Relaxed structures: Pnma Cr3C(010) on Fm-3m TiC(100)

4 cells of Cr3C(010) on 10 of TiC(100), with [001] along [001]; the film is strained by +4.2% and −3.2% in the plane and +0.4% along its normal. The learned potential PET-MAD placed the film on the substrate, for up to three pairs of terminations. DFT then relaxed up to 6 Å on each side of the interface, with the rest of the substrate held and the rest of the film rigid, and the same atoms of each slab alone.

The interface (92 C, 96 Cr and 60 Ti atoms), relaxed in r2SCAN+rVV10:
248
Lattice="3.0589 3.0589 0 -15.2945 15.2945 0 0 0 38.4" pbc="T T F"
C -0.001 3.059 6.93
C 3.058 3.059 6.93
C -3.06 6.118 6.93
C -0.001 6.118 6.93
C -6.119 9.177 6.93
C -3.06 9.177 6.93
C -9.178 12.236 6.93
C -6.119 12.236 6.93
C -12.236 15.295 6.93
C -9.178 15.295 6.93
Ti 1.528 1.53 7.03
Ti -1.531 4.589 7.03
Ti 1.528 4.589 7.03
Ti -4.59 7.648 7.03
Ti -1.531 7.648 7.03
Ti -7.649 10.707 7.03
Ti -4.59 10.707 7.03
Ti -10.708 13.766 7.03
Ti -7.649 13.766 7.03
Ti -10.708 16.825 7.03
Ti -0.001 0.002 9.12
C 1.528 1.529 9.103
Ti -3.06 3.061 9.12
Ti -0.001 3.061 9.12
C -1.531 4.588 9.103
C 1.528 4.588 9.103
Ti -6.119 6.12 9.12
Ti -3.06 6.12 9.12
C -4.59 7.647 9.103
C -1.531 7.647 9.103
Ti -9.178 9.178 9.12
Ti -6.119 9.178 9.12
C -7.649 10.706 9.103
C -4.59 10.706 9.103
Ti -12.237 12.237 9.12
Ti -9.178 12.237 9.12
C -10.708 13.764 9.103
C -7.649 13.764 9.103
Ti -12.237 15.296 9.12
C -10.708 16.823 9.103
Ti -1.531 1.532 11.264
Ti 1.528 1.532 11.264
C 0 3.058 11.256
C 3.059 3.058 11.256
Ti -4.589 4.591 11.264
Ti -1.53 4.591 11.264
C -3.059 6.117 11.256
C 0 6.117 11.256
Ti -7.648 7.649 11.264
Ti -4.589 7.649 11.264
C -6.118 9.176 11.256
C -3.059 9.176 11.256
Ti -10.707 10.708 11.264
Ti -7.648 10.708 11.264
C -9.177 12.235 11.256
C -6.118 12.235 11.256
Ti -13.766 13.767 11.264
Ti -10.707 13.767 11.264
C -12.236 15.294 11.256
C -9.177 15.294 11.256
Ti -6.123 6.135 13.345
Ti -3.051 6.113 13.345
Ti -0.001 3.051 13.442
C -4.585 4.586 13.382
C -1.529 4.583 13.398
C 1.52 4.584 13.442
Ti 0.015 6.094 13.39
C -7.64 7.654 13.38
C -4.582 7.654 13.356
Ti -9.185 9.195 13.421
Ti -6.117 9.191 13.374
C -7.647 10.718 13.432
C 1.525 1.527 13.472
Ti 3.053 3.054 13.471
C -10.707 10.709 13.474
Ti -9.178 12.244 13.462
C -10.706 13.764 13.496
Ti -12.239 15.296 13.487
Ti -9.18 15.294 13.488
C -10.71 16.821 13.494
Ti -4.554 7.647 15.435
Ti -1.541 7.657 15.363
Ti -1.575 4.615 15.53
C -6.075 6.111 15.47
C -3.073 6.131 15.486
Ti -7.62 7.651 15.46
C -6.076 9.169 15.491
C -0.054 3.081 15.626
Ti 1.475 4.609 15.605
C -0.053 6.152 15.551
C -9.127 9.159 15.594
Ti -7.595 10.685 15.567
Ti 1.488 1.559 15.655
C 3.02 3.087 15.681
C -12.22 12.226 15.714
C -9.141 12.2 15.68
Ti -7.607 13.723 15.654
Ti -10.688 13.753 15.688
C -12.26 15.3 15.714
Ti -10.732 16.828 15.685
Ti -3.175 6.119 17.523
Ti -6.081 6.188 17.497
Ti -5.96 9.086 17.534
Ti -0.096 6.203 17.63
C -7.508 7.556 17.601
C -4.522 7.64 17.62
Ti -0.183 3.154 17.734
C -1.7 4.715 17.705
Ti -8.943 9.025 17.716
Ti -0.119 0.145 17.817
C 1.313 4.718 17.777
Ti -9.057 12.068 17.797
Ti -12.161 12.213 17.837
Ti -12.34 15.322 17.843
C 1.416 1.661 17.854
C -7.428 10.565 17.852
C -7.528 13.588 17.913
C -10.616 13.721 17.918
C -10.776 16.826 17.902
C -1.802 7.566 18.373
Cr -3.733 7.923 19.506
Cr -1.87 5.785 19.588
Cr 0.676 4.719 19.749
Cr 1.607 2.037 19.759
C -4.578 4.71 19.787
Cr -6.635 10.178 19.757
Cr -7.406 12.952 19.78
Cr -10.176 13.75 19.798
Cr -10.964 16.499 19.785
C -1.322 3.998 20.048
C -5.562 8.408 19.966
C -8.723 8.865 20.027
C -0.65 0.85 20.072
C -9.178 12.064 20.073
C -12.334 12.491 20.086
C -12.787 15.641 20.094
Cr -4.829 6.436 20.74
Cr -3.095 4.034 21.005
Cr -7.142 8.028 20.996
Cr -0.557 2.62 21.051
Cr -8.386 10.533 21.075
Cr -10.862 11.748 21.122
Cr -12.08 14.205 21.129
Cr -14.539 15.453 21.105
Cr -2.469 7.35 21.728
Cr -4.814 8.905 21.727
Cr -0.921 4.988 21.82
Cr 1.479 3.597 21.874
Cr -6.308 11.457 21.891
Cr -8.748 12.745 21.936
Cr -10.042 15.173 21.929
Cr -12.456 16.489 21.914
Cr -3.344 5.48 22.976
C -1.007 6.623 23.042
Cr -5.815 6.726 22.994
Cr -7.102 9.272 23.028
Cr 0.551 1.603 23.112
Cr -2.025 2.894 23.066
C -0.136 3.619 23.111
C -3.958 7.535 23.096
C -4.837 10.47 23.06
Cr -9.704 10.562 23.137
C -7.849 11.307 23.146
Cr -10.943 13.114 23.142
Cr -13.49 14.355 23.134
C -12.45 18.094 23.145
C -8.655 14.316 23.166
C -11.627 15.127 23.165
Cr 1.45 3.687 24.404
Cr -1.03 5.033 24.359
Cr -2.366 7.517 24.356
Cr -4.842 8.883 24.357
Cr -6.199 11.335 24.395
Cr -8.68 12.699 24.436
Cr -10.03 15.164 24.442
Cr -12.492 16.512 24.43
Cr -0.672 2.758 25.096
Cr -3.14 4.081 25.097
Cr -4.496 6.581 25.096
Cr -6.964 7.905 25.097
Cr -8.319 10.405 25.096
Cr -10.788 11.729 25.097
Cr -12.143 14.229 25.096
Cr -14.611 15.552 25.097
C -0.68 1.167 26.381
Cr 1.622 2.312 26.38
C -1.558 4.133 26.38
Cr 0.35 4.821 26.381
C -4.504 4.991 26.381
Cr -2.202 6.136 26.38
C -5.382 7.957 26.38
Cr -3.473 8.645 26.381
C -8.328 8.814 26.381
Cr -6.026 9.959 26.38
C -9.205 11.78 26.38
Cr -7.297 12.469 26.381
C -12.151 12.638 26.381
Cr -9.849 13.783 26.38
C -13.029 15.604 26.38
Cr -11.12 16.292 26.381
Cr -0.641 2.758 27.634
Cr -3.159 4.055 27.631
Cr -4.464 6.582 27.634
Cr -6.982 7.879 27.631
Cr -8.288 10.405 27.634
Cr -10.806 11.703 27.631
Cr -12.112 14.229 27.634
Cr -14.63 15.526 27.631
Cr 1.465 3.737 28.401
Cr -1.079 5.017 28.401
Cr -2.359 7.56 28.401
Cr -4.903 8.841 28.401
Cr -6.182 11.384 28.401
Cr -8.727 12.665 28.401
Cr -10.006 15.208 28.401
Cr -12.55 16.488 28.401
C -0.131 3.685 29.647
C -1.034 6.609 29.649
C -3.954 7.509 29.647
C -4.858 10.432 29.649
C -7.778 11.333 29.647
C -8.681 14.256 29.649
C -11.602 15.156 29.647
C -12.505 18.08 29.649
Cr 0.507 1.65 29.704
Cr -2.054 2.923 29.702
Cr -3.317 5.474 29.704
Cr -5.878 6.747 29.702
Cr -7.14 9.297 29.704
Cr -9.701 10.57 29.702
Cr -10.964 13.121 29.704
Cr -13.525 14.394 29.702
Cr 1.426 3.616 30.941
Cr -0.951 5.052 30.945
Cr -2.398 7.44 30.941
Cr -4.774 8.876 30.945
Cr -6.222 11.264 30.941
Cr -8.598 12.7 30.945
Cr -10.045 15.087 30.941
Cr -12.422 16.523 30.945
Cr -0.959 2.708 31.467
Cr -3.111 4.379 31.467
Cr -4.782 6.532 31.467
Cr -6.935 8.203 31.467
Cr -8.606 10.355 31.467
Cr -10.758 12.027 31.467
Cr -12.43 14.179 31.467
Cr -14.582 15.85 31.467

The strained slab of Pnma Cr3C(010) alone (32 C and 96 Cr atoms), relaxed in r2SCAN+rVV10:
128
Lattice="3.0589 3.0589 0 -15.2945 15.2945 0 0 0 25.6" pbc="T T F"
C -0.786 1.089 7.094
Cr 1.624 2.309 7.051
C -1.463 4.235 7.094
C -4.61 4.913 7.094
Cr 0.376 4.886 7.053
Cr -2.2 6.133 7.051
C -5.286 8.059 7.094
C -8.433 8.736 7.094
Cr -3.448 8.709 7.053
Cr -6.024 9.956 7.051
C -9.11 11.883 7.094
Cr -7.271 12.533 7.053
C -12.257 12.56 7.094
Cr -9.847 13.78 7.051
C -12.934 15.706 7.094
Cr -11.095 16.357 7.053
Cr -0.661 2.744 8.12
Cr -3.118 4.113 8.12
Cr -4.485 6.568 8.12
Cr -6.942 7.937 8.12
Cr -8.308 10.392 8.12
Cr -10.765 11.76 8.12
Cr -12.132 14.215 8.12
Cr -14.589 15.584 8.12
Cr 1.437 3.664 8.939
Cr -0.981 5.072 8.939
Cr -2.387 7.488 8.939
Cr -4.805 8.895 8.939
Cr -6.211 11.311 8.939
Cr -8.628 12.719 8.939
Cr -10.034 15.135 8.939
Cr -12.452 16.543 8.939
Cr 0.556 1.625 10.175
Cr -2.002 2.893 10.171
C -0.136 3.649 10.221
Cr -3.267 5.449 10.175
C -0.965 6.645 10.221
Cr -5.826 6.717 10.171
C -3.96 7.472 10.221
Cr -7.091 9.273 10.175
Cr -9.65 10.54 10.171
C -4.789 10.468 10.221
C -7.784 11.296 10.221
Cr -10.915 13.096 10.175
C -8.613 14.292 10.221
Cr -13.473 14.364 10.171
C -11.607 15.12 10.221
C -12.436 18.116 10.221
Cr 1.465 3.678 11.498
Cr -0.994 5.043 11.495
Cr -2.359 7.502 11.498
Cr -4.818 8.867 11.495
Cr -6.182 11.325 11.498
Cr -8.641 12.69 11.495
Cr -10.006 15.149 11.498
Cr -12.465 16.514 11.495
Cr -0.658 2.763 12.189
Cr -3.127 4.087 12.191
Cr -4.482 6.587 12.189
Cr -6.95 7.91 12.191
Cr -8.306 10.41 12.189
Cr -10.774 11.734 12.191
Cr -12.129 14.234 12.189
Cr -14.598 15.558 12.191
C -0.667 1.173 13.474
Cr 1.635 2.317 13.474
C -1.544 4.138 13.473
Cr 0.364 4.827 13.474
C -4.49 4.996 13.474
Cr -2.188 6.141 13.474
C -5.368 7.962 13.473
Cr -3.46 8.65 13.474
C -8.314 8.82 13.474
Cr -6.012 9.965 13.474
C -9.192 11.786 13.473
Cr -7.283 12.474 13.474
C -12.138 12.643 13.474
Cr -9.835 13.788 13.474
C -13.015 15.609 13.473
Cr -11.107 16.298 13.474
Cr -0.627 2.764 14.727
Cr -3.145 4.061 14.724
Cr -4.451 6.587 14.727
Cr -6.969 7.885 14.724
Cr -8.274 10.411 14.727
Cr -10.792 11.708 14.724
Cr -12.098 14.235 14.727
Cr -14.616 15.532 14.724
Cr 1.479 3.742 15.494
Cr -1.066 5.023 15.495
Cr -2.345 7.566 15.494
Cr -4.889 8.846 15.495
Cr -6.169 11.389 15.494
Cr -8.713 12.67 15.495
Cr -9.992 15.213 15.494
Cr -12.537 16.494 15.495
C -0.117 3.691 16.74
C -1.02 6.614 16.742
C -3.941 7.514 16.74
C -4.844 10.438 16.742
C -7.764 11.338 16.74
C -8.668 14.262 16.742
C -11.588 15.162 16.74
C -12.491 18.085 16.742
Cr 0.52 1.656 16.798
Cr -2.04 2.929 16.795
Cr -3.303 5.479 16.798
Cr -5.864 6.752 16.795
Cr -7.127 9.303 16.798
Cr -9.688 10.576 16.795
Cr -10.95 13.127 16.798
Cr -13.511 14.4 16.795
Cr 1.439 3.622 18.035
Cr -0.937 5.058 18.039
Cr -2.384 7.445 18.035
Cr -4.761 8.882 18.039
Cr -6.208 11.269 18.035
Cr -8.584 12.705 18.039
Cr -10.032 15.093 18.035
Cr -12.408 16.529 18.039
Cr -0.945 2.713 18.561
Cr -3.097 4.385 18.561
Cr -4.769 6.537 18.561
Cr -6.921 8.208 18.561
Cr -8.592 10.361 18.561
Cr -10.745 12.032 18.561
Cr -12.416 14.184 18.561
Cr -14.568 15.856 18.561
